Relaxed structures from a DFT study of Cl on O's site in amorphous In-Ga oxide (In:Ga = 1:5)

They can include metastable forms and reference structures, such as a clean host or a free molecule. Learned potentials proposed many of the starting structures, and made any amorphous part.

A periodic cell (ClGa60In12O107, charge +1), relaxed in r2SCAN:
180
Lattice="13.0567 0 0 0 13.0567 0 0 0 13.0567" pbc="T T T"
O 8.621 3.914 0.024
O 9.136 11.418 0.145
Ga 11.449 1.084 0.295
O 12.453 10.357 0.25
In 1.136 11.513 0.291
O 6.389 12.396 0.315
O 4.84 10.175 0.436
O 12.561 2.531 0.498
O 6.069 5.329 0.504
Ga 9.57 5.495 0.517
O 1.489 0.507 0.629
O 9.953 8.443 0.81
Ga 12.161 4.298 0.891
O 12.947 7.513 0.892
In 7.057 10.555 0.923
O 4.22 0.419 1.013
Ga 6.015 0.959 1.042
Ga 2.244 4.112 1.202
O 3.36 5.519 1.2
Ga 3.43 8.963 1.407
O 0.636 4.99 1.552
O 2.272 10.361 1.685
O 10.848 0.301 1.778
Ga 2.724 1.067 1.833
O 4.753 7.669 1.841
In 11.658 9.171 1.828
Ga 9.724 11.849 1.798
O 10.733 4.838 1.934
O 8.515 6.246 1.908
Ga 6.707 5.508 2.229
Ga 8.864 8.018 2.252
O 2.833 2.807 2.37
Ga 0.657 6.88 2.442
O 7.365 9.068 2.397
O 8.067 11.833 2.527
O 6.712 1.475 2.639
O 2.295 7.763 2.645
O 0.374 11.885 2.673
O 7.651 4.006 2.846
Ga 3.524 6.396 2.86
O 10.869 10.915 2.862
Ga 5.872 8.29 3.183
Ga 1.178 10.326 3.171
O 5.152 4.592 3.321
O 0.042 8.836 3.349
Ga 11.899 12.64 3.259
O 10.263 8.224 3.404
In 9.49 4.617 3.543
O 2.599 0.381 3.575
Ga 7.227 12.975 3.595
O 12.721 1.424 3.724
Ga 6.286 3.039 3.675
O 2.39 5.071 3.691
O 6.648 6.685 3.712
O 5.524 12.272 3.768
O 4.741 9.522 3.929
Ga 3.454 3.599 4.145
O 0.009 6.306 4.097
Ga 4.259 0.416 4.381
O 4.717 2.169 4.444
Ga 1.28 1.263 4.565
O 4.144 7.073 4.566
O 2.205 10.302 4.639
O 10.781 0.125 4.654
O 9.759 2.803 4.652
Ga 0.906 4.719 4.822
Ga 10.079 9.299 4.846
Ga 11.441 2.056 4.928
Ga 5.434 5.779 4.99
Ga 3.22 8.703 5.027
O 1.866 2.93 5.092
O 12.219 3.944 5.116
Ga 12.983 7.892 5.128
Ga 5.042 10.898 5.117
O 7.868 0.574 5.192
O 9.671 5.565 5.396
O 6.865 3.302 5.464
O 9.205 10.748 5.475
O 11.796 9.306 5.632
Ga 8.367 2.303 5.733
O 8.621 8.3 5.709
O 4.338 4.462 5.771
O 1.688 7.897 5.854
O 4.154 12.489 5.916
O 0.975 0.101 5.993
O 6.655 10.887 5.986
Ga 9.989 12.297 6.02
Ga 11.347 5.196 6.19
Ga 8.438 6.586 6.336
O 6.616 6.204 6.393
O 3.926 9.88 6.409
In 2.26 11.463 6.384
Ga 5.242 3.11 6.647
O 1.594 5.061 6.587
O 12.173 6.792 6.648
Ga 7.813 9.632 6.717
O 11.423 1.52 6.761
In 6.879 12.704 6.893
Ga 2.256 6.708 7.164
Ga 12.12 10.222 7.216
O 3.595 2.346 7.278
Ga 13.036 0.758 7.397
O 6.024 1.45 7.398
Ga 2.175 3.489 7.386
O 11.158 11.748 7.414
O 0.838 10.394 7.539
O 8.849 12.758 7.504
O 8.732 2.504 7.583
O 3.931 6.999 7.701
O 6.34 8.843 7.739
O 0.707 2.45 7.837
O 11.05 4.292 7.776
Ga 5.722 7.105 7.769
Ga 10.54 2.514 8.074
O 8.96 6.718 8.098
O 9.019 9.865 8.154
O 6 3.803 8.309
O 2.969 12.082 8.331
In 4.144 0.685 8.429
Ga 12.453 7.444 8.431
In 4.659 10.059 8.356
O 11.535 9.03 8.51
O 5.688 12.031 8.516
Ga 7.171 2.388 8.641
O 1.126 6.907 8.695
Ga 9.581 11.576 8.71
Ga 9.738 8.282 8.893
O 0.273 12.94 8.953
O 2.405 4.226 9.242
O 6.24 6.386 9.383
In 1.561 11.032 9.439
Ga 0.1 2.747 9.55
Ga 11.17 5.05 9.483
O 11.451 2.002 9.592
O 11.109 6.843 9.579
O 3.041 9.571 9.597
Ga 5.494 4.754 9.817
O 12.852 4.537 9.992
Ga 1.373 5.598 9.988
O 7.138 1.321 10.071
O 9.619 4.234 10.06
In 8.239 5.933 10.071
O 4.215 2.01 10.165
O 8.177 11.485 10.211
Ga 6.407 11.801 10.222
O 10.568 12.06 10.228
O 8.353 8.085 10.266
O 5.679 10.068 10.377
Ga 12.232 12.773 10.373
O 1.353 2.07 10.679
Ga 2.957 3.246 10.84
O 7.019 4.287 10.817
O 0.107 11.152 10.88
Ga 6.671 8.614 10.969
Ga 5.669 1.449 11.141
O 0.189 8.285 11.112
O 4.286 4.609 11.171
O 5.144 12.721 11.203
O 10.397 9.524 11.26
O 5.145 7.757 11.521
In 3.801 9.458 11.512
Ga 9.464 11.164 11.476
Ga 12.242 9.684 11.574
Ga 9.83 3.538 11.729
O 1.861 5.989 11.68
O 12.544 0.454 12.033
Cl 9.555 1.331 12.085
O 9.059 6.461 12.079
Ga 9.245 8.294 12.15
O 2.849 11.37 12.072
O 11.117 4.648 12.45
O 7.636 9.252 12.423
Ga 0.948 1.798 12.467
Ga 1.04 7.455 12.472
Ga 6.837 3.983 12.618
In 4.215 6.261 12.572
O 2.321 3.117 12.694
O 6.072 2.265 12.763
O 2.765 8.182 12.864
Ga 4.47 11.973 12.901

A periodic cell (ClGa60In12O107, charge +1), relaxed in HSE06:
180
Lattice="13.0567 0 0 0 13.0567 0 0 0 13.0567" pbc="T T T"
O 8.62 3.92 0.027
O 9.125 11.452 0.124
O 12.513 10.345 0.246
Ga 11.446 1.087 0.279
O 4.85 10.172 0.417
In 1.169 11.512 0.357
O 6.379 12.396 0.357
O 12.555 2.53 0.483
O 6.074 5.325 0.517
Ga 9.567 5.494 0.528
O 1.485 0.514 0.632
O 9.963 8.468 0.82
Ga 12.152 4.287 0.897
O 12.934 7.505 0.896
In 7.065 10.561 0.917
O 4.221 0.433 1.008
Ga 6.012 0.969 1.048
Ga 2.253 4.123 1.192
O 3.369 5.527 1.189
Ga 3.407 8.948 1.391
O 0.634 4.98 1.54
O 2.304 10.365 1.727
O 10.848 0.315 1.765
Ga 2.73 1.088 1.819
In 11.673 9.182 1.826
Ga 9.722 11.867 1.773
O 10.726 4.819 1.945
O 8.519 6.256 1.913
O 4.732 7.69 1.852
Ga 6.717 5.509 2.238
Ga 8.87 8.028 2.247
O 2.845 2.821 2.353
Ga 0.646 6.842 2.424
O 7.362 9.069 2.376
O 8.078 11.839 2.523
O 6.711 1.48 2.642
O 2.264 7.742 2.596
O 0.387 11.873 2.688
O 10.888 10.936 2.804
O 7.657 4.015 2.87
Ga 3.506 6.409 2.856
Ga 5.871 8.306 3.169
Ga 1.192 10.318 3.198
Ga 11.897 12.631 3.24
O 5.164 4.587 3.322
O 10.259 8.243 3.402
O 0.041 8.85 3.356
O 2.605 0.401 3.556
In 9.499 4.588 3.551
Ga 7.227 12.974 3.587
O 12.715 1.41 3.722
Ga 6.284 3.042 3.684
O 2.394 5.068 3.679
O 6.623 6.698 3.7
O 5.532 12.272 3.773
O 4.769 9.508 3.986
Ga 3.458 3.6 4.137
O 0.022 6.3 4.092
Ga 4.26 0.414 4.365
O 4.713 2.165 4.434
Ga 1.281 1.266 4.547
O 4.116 7.07 4.564
O 10.793 0.098 4.661
O 9.762 2.784 4.66
O 2.219 10.296 4.662
Ga 0.917 4.706 4.822
Ga 11.442 2.033 4.926
Ga 10.078 9.245 4.885
Ga 5.418 5.789 4.975
O 1.865 2.932 5.058
O 12.224 3.939 5.111
Ga 13 7.885 5.115
Ga 3.243 8.711 5.075
Ga 5.05 10.909 5.132
O 7.857 0.557 5.192
O 9.669 5.553 5.389
O 6.866 3.272 5.471
O 9.201 10.71 5.464
O 11.799 9.277 5.643
Ga 8.366 2.275 5.729
O 8.623 8.271 5.734
O 4.351 4.458 5.759
O 1.691 7.9 5.862
O 4.148 12.486 5.894
O 0.991 0.123 5.988
O 6.653 10.886 6.018
Ga 9.983 12.257 6.005
Ga 11.349 5.186 6.176
Ga 8.431 6.555 6.346
O 6.607 6.194 6.381
O 3.926 9.904 6.439
In 2.266 11.485 6.383
Ga 5.246 3.115 6.647
O 1.619 5.056 6.582
O 12.184 6.771 6.635
Ga 7.812 9.618 6.72
O 11.448 1.524 6.757
In 6.874 12.7 6.908
Ga 2.252 6.708 7.166
Ga 12.125 10.209 7.216
O 3.601 2.372 7.293
Ga 0.012 0.787 7.392
O 6.014 1.438 7.403
Ga 2.185 3.51 7.429
O 11.133 11.71 7.405
O 0.836 10.427 7.529
O 8.842 12.727 7.485
O 8.733 2.475 7.577
O 3.931 7.03 7.673
O 6.339 8.822 7.73
O 11.024 4.293 7.76
Ga 5.722 7.086 7.764
O 0.716 2.473 7.853
Ga 10.544 2.512 8.052
O 8.936 6.703 8.108
O 9.01 9.847 8.159
O 6.002 3.788 8.319
O 2.913 12.169 8.314
In 4.139 0.709 8.435
Ga 12.445 7.427 8.409
In 4.686 10.031 8.36
O 11.53 9.009 8.491
O 5.66 12.026 8.521
Ga 7.173 2.376 8.629
O 1.118 6.899 8.691
Ga 9.579 11.56 8.698
Ga 9.732 8.261 8.882
O 0.24 12.97 8.951
O 2.404 4.241 9.264
O 6.233 6.372 9.378
In 1.563 11.065 9.413
Ga 11.155 5.043 9.463
O 11.099 6.833 9.548
O 11.428 2.053 9.588
Ga 0.083 2.753 9.558
O 3.064 9.643 9.607
Ga 5.506 4.742 9.826
O 12.84 4.548 9.977
Ga 1.355 5.606 9.998
O 7.131 1.337 10.072
O 9.606 4.266 10.074
In 8.23 5.944 10.091
O 4.207 1.997 10.185
O 8.168 11.484 10.197
Ga 6.399 11.788 10.215
O 10.549 12.069 10.218
O 8.354 8.079 10.276
O 5.69 10.052 10.373
Ga 12.224 12.747 10.375
O 1.34 2.093 10.686
O 7.02 4.308 10.837
O 0.093 11.132 10.821
Ga 2.955 3.248 10.851
Ga 6.678 8.615 10.994
Ga 5.671 1.442 11.146
O 0.164 8.262 11.122
O 4.289 4.609 11.17
O 5.173 12.712 11.227
O 10.407 9.54 11.283
O 5.145 7.762 11.536
In 3.807 9.475 11.518
Ga 9.454 11.166 11.462
Ga 12.258 9.687 11.573
Ga 9.827 3.557 11.729
O 1.852 5.993 11.684
O 12.537 0.453 12.02
Cl 9.563 1.355 12.071
O 9.067 6.473 12.095
O 2.85 11.373 12.114
Ga 9.262 8.302 12.161
O 7.654 9.261 12.427
Ga 0.944 1.794 12.464
O 11.108 4.652 12.469
Ga 1.03 7.455 12.476
Ga 6.838 3.983 12.63
In 4.224 6.255 12.564
O 2.318 3.114 12.694
O 6.08 2.263 12.762
O 2.751 8.204 12.842
Ga 4.478 11.973 12.918

A periodic cell (Ga60In12O108), relaxed in r2SCAN:
180
Lattice="13.0567 0 0 0 13.0567 0 0 0 13.0567" pbc="T T T"
O 5.166 10.66 0.044
Ga 11.401 1.099 0.065
O 12.492 10.262 0.192
O 12.6 2.491 0.28
Ga 9.613 5.303 0.412
In 1.039 11.579 0.398
O 1.774 0.507 0.593
O 6.072 5.555 0.595
In 7.148 10.414 0.598
Ga 6.319 1.312 0.803
O 4.591 0.446 0.879
Ga 12.198 4.181 0.861
O 12.87 7.438 0.935
O 9.854 8.657 0.939
Ga 2.33 4.041 1.199
O 3.339 5.524 1.241
Ga 9.607 11.884 1.539
O 10.796 0.303 1.589
O 0.663 4.824 1.598
Ga 2.99 8.761 1.551
Ga 3.052 1.058 1.761
O 4.546 7.816 1.841
O 2.252 10.385 1.767
O 10.676 4.462 1.852
O 8.647 6.183 1.86
In 11.647 9.21 1.859
O 7.86 11.982 2.128
O 7.307 9.051 2.23
O 3.053 2.782 2.323
Ga 6.816 5.535 2.268
Ga 8.819 7.97 2.333
Ga 0.538 6.601 2.39
O 6.704 1.539 2.559
O 10.717 10.97 2.644
O 0.288 11.863 2.587
O 2.084 7.581 2.683
O 7.687 4.026 2.929
Ga 3.451 6.332 2.922
Ga 5.801 8.358 3.08
Ga 11.749 12.595 3.126
Ga 1.128 10.379 3.267
O 5.187 4.592 3.379
O 13.003 8.94 3.415
O 2.677 0.33 3.46
Ga 7.132 12.976 3.452
In 9.594 4.48 3.581
O 6.616 6.782 3.644
O 10.117 8.094 3.601
O 12.656 1.294 3.668
Ga 6.329 3.035 3.743
O 2.369 4.966 3.704
O 5.492 12.206 3.738
O 12.987 6.216 4.083
O 4.783 9.453 4.109
Ga 3.483 3.525 4.194
Ga 4.278 0.372 4.403
Ga 1.27 1.145 4.416
O 4.772 2.115 4.45
O 9.772 2.616 4.609
O 4.064 7.014 4.557
O 2.192 10.264 4.691
O 10.776 12.959 4.687
Ga 0.873 4.572 4.812
Ga 11.442 1.896 4.953
O 1.844 2.806 4.966
O 12.184 3.823 5.039
Ga 5.377 5.749 4.967
O 7.71 0.581 5.07
Ga 12.958 7.826 5.081
Ga 3.238 8.655 5.196
Ga 5.119 10.888 5.195
Ga 10.046 8.777 5.272
O 6.932 3.29 5.547
O 9.636 5.375 5.477
O 9.221 10.367 5.651
Ga 8.405 2.186 5.759
O 4.342 4.377 5.803
O 1.608 7.85 5.835
O 11.805 9.15 5.777
O 1.033 0.058 5.922
O 4.183 12.469 5.936
O 6.747 10.93 6.025
Ga 10.061 11.976 6.036
Ga 11.338 4.968 6.273
O 6.493 6.253 6.359
In 2.276 11.453 6.436
O 8.824 7.946 6.498
O 3.889 9.919 6.467
O 1.591 4.96 6.556
Ga 8.339 6.121 6.613
O 12.095 6.628 6.615
O 11.539 1.432 6.771
Ga 5.291 3.067 6.758
Ga 7.837 9.615 6.905
In 6.882 12.803 6.9
Ga 2.067 6.656 7.168
O 3.621 2.287 7.295
O 8.915 12.765 7.317
Ga 0.118 0.748 7.37
O 3.762 7.195 7.403
Ga 12.16 10.045 7.387
Ga 2.275 3.49 7.457
O 11.138 11.551 7.53
O 6.113 1.528 7.577
O 8.908 2.437 7.561
Ga 5.547 7.215 7.643
O 6.251 8.902 7.64
O 0.871 10.338 7.599
O 0.826 2.424 7.86
O 11.327 4.192 7.889
Ga 10.73 2.518 8.12
O 8.36 5.109 8.171
O 5.879 3.993 8.367
Ga 12.155 7.02 8.447
In 4.579 10.087 8.392
O 3.005 12.095 8.383
In 4.251 0.698 8.529
O 11.436 8.755 8.547
O 8.805 10.166 8.489
O 5.67 11.998 8.471
Ga 7.608 3.317 8.596
O 0.945 6.71 8.709
Ga 9.495 11.874 8.823
O 0.345 12.912 8.928
O 2.553 4.23 9.268
O 5.824 6.835 9.41
Ga 9.776 8.891 9.405
In 1.556 11.071 9.496
O 11.651 1.785 9.6
Ga 0.26 2.61 9.591
O 10.976 6.385 9.716
O 3.041 9.613 9.732
Ga 5.515 5.078 9.823
O 8.3 7.852 9.82
Ga 1.46 5.532 10.048
In 8.812 5.856 10.07
O 7.995 12.303 10.121
O 4.5 2.036 10.207
O 7.609 2.286 10.246
Ga 6.338 11.649 10.163
O 9.873 3.914 10.326
O 0.031 4.317 10.303
O 5.764 9.917 10.256
O 10.412 12.325 10.346
Ga 12.164 12.837 10.288
O 1.606 1.922 10.644
O 12.902 11.052 10.614
Ga 11.416 4.887 10.697
Ga 6.593 8.242 10.673
O 7.066 4.881 10.828
Ga 3.178 3.196 10.856
Ga 6.07 1.537 11.146
O 0.023 8.157 11.112
O 10.368 9.284 11.127
O 5.215 12.797 11.094
O 4.364 4.692 11.204
Ga 8.994 2.78 11.454
Ga 12.159 9.65 11.508
In 3.879 9.519 11.621
O 1.92 6.054 11.723
O 5.098 7.829 11.737
Ga 8.913 12.757 11.664
O 12.707 0.29 12.052
O 9.877 1.299 12.102
O 9.18 6.504 12.105
O 2.719 11.406 12.058
O 7.575 8.992 12.164
Ga 9.271 8.329 12.283
Ga 1.073 1.717 12.418
O 7.284 0.585 12.464
Ga 6.733 4.307 12.541
O 11.331 5.007 12.532
Ga 0.937 7.463 12.469
In 4.114 6.307 12.604
Ga 4.293 12.216 12.625
O 5.831 2.69 12.692
O 2.379 3.126 12.658
O 8.518 3.816 12.937
O 2.601 8.307 12.868
O 9.023 11.398 12.92

A periodic cell (Ga60In12O108), relaxed in HSE06:
180
Lattice="13.0567 0 0 0 13.0567 0 0 0 13.0567" pbc="T T T"
O 5.205 10.663 0.039
Ga 11.395 1.101 0.063
O 12.533 10.273 0.19
O 12.591 2.487 0.301
Ga 9.607 5.302 0.421
In 1.085 11.565 0.442
O 1.764 0.509 0.589
O 6.065 5.547 0.593
In 7.164 10.401 0.605
Ga 6.322 1.323 0.8
O 4.595 0.46 0.884
Ga 12.186 4.171 0.886
O 12.886 7.447 0.936
O 9.874 8.651 0.94
Ga 2.327 4.057 1.187
O 3.331 5.544 1.225
Ga 9.607 11.889 1.537
O 10.799 0.297 1.585
O 0.657 4.827 1.594
Ga 2.986 8.748 1.552
Ga 3.047 1.078 1.742
O 8.628 6.193 1.841
In 11.665 9.219 1.839
O 2.261 10.369 1.8
O 10.665 4.468 1.872
O 4.543 7.822 1.861
O 7.871 11.974 2.139
O 7.311 9.045 2.229
O 3.047 2.796 2.301
Ga 6.811 5.54 2.267
Ga 8.827 7.969 2.325
Ga 0.539 6.597 2.388
O 6.724 1.542 2.553
O 10.729 10.967 2.617
O 0.293 11.846 2.607
O 2.081 7.573 2.677
O 7.684 4.037 2.937
Ga 3.451 6.334 2.921
Ga 5.805 8.363 3.084
Ga 11.75 12.585 3.123
Ga 1.127 10.361 3.285
O 2.678 0.345 3.436
O 5.193 4.595 3.369
O 12.992 8.935 3.414
Ga 7.142 12.98 3.45
In 9.582 4.45 3.59
O 6.602 6.782 3.642
O 10.097 8.089 3.608
O 12.652 1.28 3.671
Ga 6.323 3.036 3.738
O 2.376 4.965 3.697
O 5.51 12.206 3.743
O 12.999 6.212 4.082
O 4.797 9.443 4.135
Ga 3.484 3.522 4.184
Ga 4.278 0.363 4.376
Ga 1.273 1.143 4.404
O 4.763 2.106 4.407
O 9.773 2.606 4.624
O 4.056 7.012 4.562
O 2.19 10.248 4.705
O 10.78 12.939 4.687
Ga 0.882 4.565 4.809
Ga 11.444 1.887 4.947
O 1.841 2.806 4.935
O 12.19 3.821 5.033
Ga 5.375 5.751 4.959
O 7.726 0.557 5.075
Ga 12.959 7.816 5.082
Ga 3.242 8.653 5.21
Ga 5.118 10.888 5.199
Ga 10.034 8.776 5.268
O 6.927 3.258 5.539
O 9.628 5.367 5.469
O 9.206 10.36 5.651
Ga 8.398 2.166 5.763
O 4.366 4.362 5.782
O 1.606 7.847 5.842
O 11.793 9.128 5.778
O 1.045 0.07 5.917
O 4.156 12.447 5.894
Ga 10.047 11.967 6.034
O 6.731 10.922 6.056
Ga 11.335 4.962 6.257
O 6.492 6.245 6.36
In 2.274 11.456 6.428
O 1.608 4.957 6.55
O 8.816 7.944 6.493
O 3.884 9.916 6.485
Ga 8.338 6.123 6.606
O 12.095 6.614 6.613
O 11.552 1.43 6.759
Ga 5.297 3.066 6.762
Ga 7.836 9.605 6.914
In 6.88 12.788 6.907
Ga 2.064 6.654 7.169
O 3.616 2.319 7.308
O 8.905 12.756 7.32
Ga 0.134 0.763 7.362
O 3.762 7.17 7.422
Ga 12.147 10.034 7.379
O 6.054 1.48 7.532
Ga 2.266 3.503 7.483
O 11.115 11.527 7.522
O 8.901 2.436 7.563
Ga 5.545 7.204 7.648
O 6.249 8.889 7.645
O 0.855 10.356 7.583
O 0.819 2.436 7.87
O 11.304 4.187 7.866
Ga 10.735 2.509 8.097
O 8.372 5.134 8.181
O 5.911 3.969 8.374
Ga 12.147 7.005 8.441
In 4.599 10.082 8.392
O 2.964 12.15 8.355
In 4.236 0.711 8.512
O 11.432 8.741 8.54
O 8.81 10.156 8.491
O 5.646 11.992 8.48
Ga 7.657 3.362 8.62
O 0.937 6.698 8.704
Ga 9.49 11.866 8.821
O 0.319 12.921 8.917
O 2.536 4.231 9.284
O 5.839 6.823 9.411
Ga 9.786 8.894 9.417
In 1.542 11.093 9.456
O 11.638 1.8 9.586
Ga 0.244 2.619 9.597
O 10.98 6.378 9.72
O 3.059 9.688 9.738
Ga 5.532 5.068 9.82
O 8.312 7.859 9.846
Ga 1.447 5.535 10.056
In 8.818 5.871 10.083
O 7.99 12.289 10.124
O 4.488 2.02 10.208
O 7.611 2.3 10.248
Ga 6.327 11.654 10.166
O 9.86 3.931 10.347
O 0.016 4.327 10.304
O 5.775 9.916 10.26
O 10.405 12.335 10.336
Ga 12.155 12.844 10.286
O 1.587 1.937 10.65
O 12.913 11.066 10.601
Ga 11.406 4.892 10.721
Ga 6.596 8.247 10.688
O 7.078 4.884 10.831
Ga 3.172 3.19 10.855
Ga 6.069 1.546 11.143
O 0.034 8.174 11.121
O 10.387 9.284 11.134
O 5.233 12.803 11.114
O 4.366 4.69 11.187
Ga 8.99 2.782 11.463
Ga 12.181 9.669 11.506
In 3.881 9.532 11.625
O 1.925 6.074 11.715
O 5.08 7.832 11.725
Ga 8.904 12.762 11.66
O 12.689 0.323 12.032
O 9.872 1.301 12.104
O 9.207 6.505 12.107
O 2.753 11.398 12.119
O 7.583 8.972 12.185
Ga 9.286 8.327 12.285
Ga 1.058 1.719 12.418
O 7.292 0.61 12.462
Ga 6.737 4.309 12.542
Ga 0.948 7.478 12.471
O 11.324 4.991 12.553
In 4.117 6.296 12.584
Ga 4.327 12.215 12.645
O 5.835 2.695 12.685
O 2.369 3.129 12.652
O 8.515 3.82 12.941
O 2.603 8.329 12.866
O 9.008 11.411 12.923

A periodic cell (Ga60In12O108), relaxed in r2SCAN:
180
Lattice="13.0567 0 0 0 13.0567 0 0 0 13.0567" pbc="T T T"
O 8.602 3.789 -0.001
O 9.269 11.596 0
Ga 11.387 1.102 0.215
O 12.43 10.28 0.176
O 6.451 12.408 0.216
In 1.053 11.493 0.332
Ga 9.574 5.378 0.447
O 4.807 10.2 0.44
O 12.603 2.465 0.504
O 6.078 5.323 0.515
O 1.569 0.459 0.629
O 9.907 8.611 0.813
Ga 12.157 4.224 0.851
O 12.903 7.459 0.866
In 7.014 10.559 0.944
O 4.265 0.334 1.105
Ga 6.047 0.915 1.058
Ga 2.248 4.057 1.202
O 3.374 5.46 1.22
Ga 3.373 8.906 1.437
O 0.632 4.937 1.524
O 2.253 10.33 1.698
Ga 9.738 11.893 1.716
O 10.856 0.356 1.763
In 11.653 9.188 1.822
Ga 2.749 1.022 1.875
O 10.735 4.783 1.905
O 8.556 6.232 1.878
O 4.738 7.671 1.865
Ga 6.742 5.501 2.227
Ga 8.856 8.027 2.22
O 2.84 2.768 2.388
Ga 0.636 6.814 2.394
O 7.356 9.076 2.438
O 8.079 11.841 2.48
O 2.27 7.689 2.624
O 0.36 11.854 2.647
O 6.755 1.447 2.651
O 10.86 10.95 2.799
O 7.678 4.007 2.871
Ga 3.529 6.356 2.874
Ga 5.872 8.271 3.204
Ga 1.178 10.308 3.199
Ga 11.882 12.652 3.227
O 5.171 4.57 3.331
O 0.043 8.817 3.324
O 10.234 8.229 3.415
O 2.629 0.338 3.615
In 9.515 4.668 3.554
Ga 7.29 12.96 3.628
Ga 6.312 3.025 3.68
O 2.401 5.028 3.704
O 6.673 6.668 3.71
O 12.752 1.389 3.761
O 5.591 12.244 3.82
O 4.788 9.51 4.001
O 0.012 6.266 4.063
Ga 3.486 3.576 4.161
Ga 4.301 0.38 4.407
O 4.743 2.138 4.429
O 10.734 0.129 4.616
Ga 1.305 1.22 4.615
O 4.175 7.05 4.559
O 9.768 2.829 4.65
O 2.216 10.256 4.659
Ga 0.909 4.695 4.822
Ga 11.435 2.036 4.923
Ga 10.11 9.233 4.917
Ga 5.484 5.77 5.009
O 1.898 2.894 5.12
O 12.232 3.913 5.131
Ga 13.021 7.845 5.101
Ga 3.266 8.681 5.08
O 7.905 0.562 5.239
Ga 5.137 10.879 5.186
O 6.873 3.268 5.483
O 9.68 5.554 5.459
O 11.863 9.262 5.619
Ga 8.399 2.307 5.746
O 9.361 10.705 5.663
O 4.382 4.449 5.779
O 1.72 7.837 5.839
O 8.679 8.293 5.835
O 1.028 0.039 6.009
O 6.762 10.887 6.044
O 4.211 12.476 5.96
Ga 10.142 12.295 6.101
Ga 11.357 5.14 6.233
O 6.67 6.217 6.42
O 3.973 9.874 6.437
In 2.315 11.432 6.404
Ga 8.51 6.585 6.491
O 1.606 5.006 6.579
O 12.212 6.733 6.615
O 11.364 1.496 6.749
Ga 5.268 3.098 6.677
Ga 7.895 9.63 6.853
In 6.989 12.705 6.965
Ga 2.273 6.646 7.165
Ga 12.228 10.2 7.187
O 11.62 11.924 7.181
O 3.623 2.308 7.254
Ga 2.122 3.371 7.322
Ga 12.886 0.485 7.361
O 6.072 1.426 7.48
O 8.737 2.464 7.607
O 3.956 7.037 7.619
O 0.943 10.323 7.559
O 8.98 12.67 7.604
O 0.674 2.315 7.769
O 11.041 4.272 7.83
Ga 5.745 7.113 7.784
O 6.359 8.857 7.785
Ga 10.552 2.491 8.099
O 9.026 6.772 8.249
O 6.017 3.809 8.318
In 4.156 0.653 8.407
Ga 12.46 7.377 8.387
O 11.59 8.998 8.438
O 9 9.898 8.39
In 4.661 10.048 8.401
O 3.041 12.008 8.377
O 5.747 12.008 8.561
Ga 7.198 2.422 8.697
O 1.141 6.838 8.681
Ga 9.314 11.572 9.045
O 0.359 12.976 9.02
O 2.391 4.155 9.209
Ga 9.871 8.369 9.229
O 6.219 6.376 9.389
Ga 0.136 2.625 9.491
In 1.566 11.002 9.474
O 11.454 1.951 9.61
Ga 11.17 4.962 9.598
O 11.227 6.762 9.623
O 3.046 9.532 9.621
Ga 5.477 4.759 9.821
O 12.873 4.415 9.999
Ga 1.351 5.519 9.972
O 4.245 2.027 10.116
O 9.598 4.127 10.117
In 8.251 5.926 10.138
O 7.219 1.489 10.226
Ga 6.273 11.79 10.33
O 10.482 12.295 10.27
O 8.215 8.058 10.354
O 8.061 11.9 10.446
Ga 12.243 12.757 10.376
O 5.658 10.058 10.461
O 1.374 2.014 10.689
O 13.019 11.068 10.74
Ga 2.94 3.207 10.817
O 6.982 4.33 10.851
O 10.434 9.184 10.971
O 0.3 8.323 11.082
Ga 6.607 8.577 11.092
Ga 5.646 1.485 11.162
O 4.254 4.582 11.16
O 5.018 12.778 11.229
O 5.06 7.723 11.533
Ga 12.161 9.604 11.487
In 3.728 9.421 11.551
Ga 9.245 12.7 11.647
Ga 9.794 3.222 11.726
O 1.84 5.943 11.669
O 12.587 0.349 12.078
O 9.13 6.484 12.106
O 2.765 11.334 12.076
O 9.875 1.389 12.174
Ga 9.22 8.378 12.15
O 11.065 4.449 12.419
Ga 0.969 1.735 12.478
Ga 1.01 7.421 12.452
Ga 6.822 3.958 12.636
In 4.155 6.209 12.564
O 7.553 9.171 12.565
O 2.344 3.067 12.694
O 6.007 2.261 12.812
O 2.737 8.122 12.898
Ga 4.388 11.966 12.907
